Relaxed structures: P63/mmc WSe2(0001) on Pm-3m CsBr(110)

11 cells of WSe2(0001) on 4 of CsBr(110), with [5-4-10] along [001]; the film is strained by +3.0% and −3.4% in the plane and +0.5% along its normal. The learned potential PET-MAD placed the film on the substrate, for up to three pairs of terminations. DFT then relaxed up to 6 Å on each side of the interface, with the rest of the substrate held and the rest of the film rigid, and the same atoms of each slab alone.

The interface (24 Br, 24 Cs, 88 Se and 44 W atoms), relaxed in r2SCAN+rVV10:
180
Lattice="8.5418 0 0 0 12.0799 0 0 0 56" pbc="T T F"
Cs 0 3.019 7.048
Cs 4.271 3.019 7.048
Br 2.135 6.035 7.035
Br 6.405 6.035 7.035
Cs 0 9.059 7.048
Cs 4.271 9.059 7.048
Br 2.135 12.075 7.035
Br 6.405 12.075 7.035
Cs 0.011 0.009 10.059
Cs 4.282 0.009 10.059
Br 2.127 3.018 10.053
Br 6.398 3.018 10.053
Cs 0.011 6.049 10.059
Cs 4.282 6.049 10.059
Br 2.127 9.058 10.053
Br 6.398 9.058 10.053
Br 2.135 0 13.088
Br 6.406 0 13.088
Cs 0 3.02 13.088
Cs 4.271 3.02 13.088
Br 2.135 6.04 13.088
Br 6.406 6.04 13.088
Cs 0 9.06 13.088
Cs 4.271 9.06 13.088
Cs 0 0 16.108
Cs 4.271 0 16.108
Br 2.135 3.02 16.108
Br 6.406 3.02 16.108
Cs 0 6.04 16.108
Cs 4.271 6.04 16.108
Br 2.135 9.06 16.108
Br 6.406 9.06 16.108
Cs 0.005 3.015 19.145
Cs 4.27 3.016 19.142
Br 2.125 6.043 19.137
Br 6.401 6.048 19.139
Cs 4.269 9.059 19.147
Br 2.136 12.071 19.148
Br 6.422 12.076 19.14
Cs -0.001 9.067 19.156
Br 6.43 3.042 22.112
Cs 4.234 6.024 22.092
Cs 8.532 6.076 22.126
Cs 4.306 12.068 22.087
Br 2.127 2.99 22.151
Br 2.146 9.058 22.186
Br 6.388 9.063 22.167
Cs 0.016 12.066 22.183
Se 3.607 0.546 25.711
Se 0.505 1.644 25.7
Se 5.939 2.733 25.708
Se 2.845 3.834 25.705
Se 8.275 4.918 25.714
Se 5.174 6.019 25.716
Se 2.059 7.116 25.694
Se 7.5 8.218 25.688
Se 4.391 9.32 25.68
Se 1.284 10.421 25.691
Se 6.715 11.521 25.696
W 5.448 0.901 27.373
W 2.337 2.004 27.371
W 7.771 3.086 27.376
W 4.673 4.182 27.382
W 1.573 5.285 27.376
W 7.009 6.391 27.372
W 3.893 7.491 27.36
W 0.788 8.583 27.357
W 6.224 9.674 27.353
W 3.119 10.773 27.36
W 0.014 11.879 27.364
Se 3.609 0.532 29.03
Se 0.505 1.63 29.038
Se 2.837 3.83 29.048
Se 8.274 4.928 29.039
Se 5.167 6.035 29.034
Se 2.062 7.131 29.03
Se 7.5 8.229 29.031
Se 4.393 9.321 29.027
Se 1.285 10.418 29.027
Se 6.72 11.51 29.026
Se 5.943 2.727 29.051
Se 5.49 0.887 32.291
Se 2.384 1.985 32.291
Se 7.82 3.083 32.291
Se 4.714 4.181 32.291
Se 1.608 5.279 32.291
Se 7.043 6.378 32.291
Se 3.937 7.476 32.291
Se 0.831 8.574 32.291
Se 6.267 9.672 32.291
Se 3.161 10.77 32.291
Se 0.055 11.868 32.291
W 3.655 0.526 33.961
W 0.549 1.625 33.961
W 5.985 2.723 33.961
W 2.879 3.821 33.961
W 8.314 4.919 33.961
W 5.208 6.017 33.961
W 2.102 7.115 33.961
W 7.538 8.214 33.961
W 4.432 9.312 33.961
W 1.326 10.41 33.961
W 6.761 11.508 33.961
Se 5.489 0.889 35.63
Se 2.383 1.987 35.63
Se 7.819 3.085 35.63
Se 4.713 4.183 35.63
Se 1.606 5.281 35.63
Se 7.042 6.38 35.63
Se 3.936 7.478 35.63
Se 0.83 8.576 35.63
Se 6.266 9.674 35.63
Se 3.159 10.772 35.63
Se 0.053 11.87 35.63
Se 3.657 0.532 38.869
Se 0.551 1.63 38.869
Se 5.987 2.728 38.869
Se 2.88 3.826 38.869
Se 8.316 4.924 38.869
Se 5.21 6.022 38.869
Se 2.104 7.121 38.869
Se 7.54 8.219 38.869
Se 4.434 9.317 38.869
Se 1.327 10.415 38.869
Se 6.763 11.513 38.869
W 5.492 0.892 40.537
W 2.386 1.99 40.537
W 7.822 3.088 40.537
W 4.715 4.186 40.537
W 1.609 5.285 40.537
W 7.045 6.383 40.537
W 3.939 7.481 40.537
W 0.833 8.579 40.537
W 6.269 9.677 40.537
W 3.163 10.775 40.537
W 0.056 11.873 40.537
Se 3.659 0.531 42.206
Se 0.552 1.629 42.206
Se 5.988 2.727 42.206
Se 2.882 3.825 42.206
Se 8.318 4.923 42.206
Se 5.212 6.022 42.206
Se 2.106 7.12 42.206
Se 7.541 8.218 42.206
Se 4.435 9.316 42.206
Se 1.329 10.414 42.206
Se 6.765 11.512 42.206
Se 5.511 0.859 45.542
Se 2.405 1.957 45.542
Se 7.841 3.055 45.542
Se 4.735 4.153 45.542
Se 1.629 5.251 45.542
Se 7.064 6.35 45.542
Se 3.958 7.448 45.542
Se 0.852 8.546 45.542
Se 6.288 9.644 45.542
Se 3.182 10.742 45.542
Se 0.075 11.84 45.542
W 3.674 0.499 47.205
W 0.568 1.597 47.205
W 6.004 2.696 47.205
W 2.898 3.794 47.205
W 8.333 4.892 47.205
W 5.227 5.99 47.205
W 2.121 7.088 47.205
W 7.557 8.187 47.205
W 4.451 9.285 47.205
W 1.345 10.383 47.205
W 6.78 11.481 47.205
Se 5.51 0.862 48.872
Se 2.404 1.96 48.872
Se 7.839 3.058 48.872
Se 4.733 4.156 48.872
Se 1.627 5.254 48.872
Se 7.063 6.353 48.872
Se 3.957 7.451 48.872
Se 0.851 8.549 48.872
Se 6.286 9.647 48.872
Se 3.18 10.745 48.872
Se 0.074 11.843 48.872

The strained slab of P63/mmc WSe2(0001) alone (88 Se and 44 W atoms), relaxed in r2SCAN+rVV10:
132
Lattice="8.5418 0 0 0 12.0799 0 0 0 38.4" pbc="T T F"
Se 3.618 0.526 7.601
Se 0.511 1.624 7.601
Se 5.947 2.723 7.601
Se 2.841 3.821 7.601
Se 8.277 4.918 7.601
Se 5.171 6.017 7.601
Se 2.065 7.115 7.601
Se 7.5 8.213 7.601
Se 4.394 9.312 7.601
Se 1.288 10.41 7.601
Se 6.724 11.508 7.601
W 5.452 0.886 9.267
W 2.346 1.984 9.267
W 7.782 3.082 9.267
W 4.676 4.18 9.267
W 1.57 5.278 9.267
W 7.006 6.376 9.267
W 3.9 7.474 9.267
W 0.793 8.573 9.267
W 6.229 9.671 9.267
W 3.123 10.769 9.267
W 0.017 11.867 9.267
Se 3.618 0.525 10.934
Se 0.512 1.624 10.935
Se 5.948 2.721 10.935
Se 2.841 3.82 10.935
Se 8.277 4.918 10.935
Se 5.171 6.016 10.935
Se 2.065 7.115 10.935
Se 7.5 8.212 10.935
Se 4.394 9.311 10.935
Se 1.289 10.409 10.935
Se 6.724 11.507 10.935
Se 5.465 0.824 14.241
Se 2.359 1.922 14.241
Se 7.795 3.02 14.241
Se 4.689 4.118 14.241
Se 1.582 5.216 14.241
Se 7.018 6.315 14.241
Se 3.912 7.413 14.241
Se 0.806 8.511 14.241
Se 6.242 9.609 14.241
Se 3.135 10.707 14.241
Se 0.029 11.806 14.241
W 3.63 0.464 15.91
W 0.524 1.562 15.91
W 5.96 2.66 15.91
W 2.853 3.758 15.91
W 8.289 4.856 15.91
W 5.183 5.954 15.91
W 2.077 7.053 15.91
W 7.513 8.151 15.91
W 4.407 9.249 15.91
W 1.3 10.347 15.91
W 6.736 11.445 15.91
Se 5.464 0.826 17.58
Se 2.358 1.924 17.58
Se 7.793 3.022 17.58
Se 4.687 4.12 17.58
Se 1.581 5.218 17.58
Se 7.017 6.316 17.58
Se 3.911 7.415 17.58
Se 0.805 8.513 17.58
Se 6.24 9.611 17.58
Se 3.134 10.709 17.58
Se 0.028 11.807 17.58
Se 3.632 0.469 20.819
Se 0.525 1.567 20.819
Se 5.961 2.665 20.819
Se 2.855 3.763 20.819
Se 8.291 4.861 20.819
Se 5.185 5.96 20.819
Se 2.079 7.058 20.819
Se 7.514 8.156 20.819
Se 4.408 9.254 20.819
Se 1.302 10.352 20.819
Se 6.738 11.45 20.819
W 5.467 0.829 22.487
W 2.361 1.927 22.487
W 7.796 3.025 22.487
W 4.69 4.123 22.487
W 1.584 5.221 22.487
W 7.02 6.32 22.487
W 3.914 7.418 22.487
W 0.808 8.516 22.487
W 6.243 9.614 22.487
W 3.137 10.712 22.487
W 0.031 11.81 22.487
Se 3.633 0.468 24.156
Se 0.527 1.566 24.156
Se 5.963 2.664 24.156
Se 2.857 3.762 24.156
Se 8.292 4.86 24.156
Se 5.186 5.959 24.156
Se 2.08 7.057 24.156
Se 7.516 8.155 24.156
Se 4.41 9.253 24.156
Se 1.304 10.351 24.156
Se 6.739 11.45 24.156
Se 5.486 0.796 27.492
Se 2.38 1.894 27.492
Se 7.816 2.992 27.492
Se 4.709 4.09 27.492
Se 1.603 5.188 27.492
Se 7.039 6.287 27.492
Se 3.933 7.385 27.492
Se 0.827 8.483 27.492
Se 6.262 9.581 27.492
Se 3.156 10.679 27.492
Se 0.05 11.777 27.492
W 3.649 0.436 29.155
W 0.543 1.534 29.155
W 5.978 2.633 29.155
W 2.872 3.731 29.155
W 8.308 4.829 29.155
W 5.202 5.927 29.155
W 2.096 7.025 29.155
W 7.532 8.123 29.155
W 4.425 9.222 29.155
W 1.319 10.32 29.155
W 6.755 11.418 29.155
Se 5.484 0.799 30.821
Se 2.378 1.897 30.821
Se 7.814 2.995 30.821
Se 4.708 4.093 30.821
Se 1.602 5.191 30.821
Se 7.038 6.29 30.821
Se 3.932 7.388 30.821
Se 0.825 8.486 30.821
Se 6.261 9.584 30.821
Se 3.155 10.682 30.821
Se 0.049 11.78 30.821
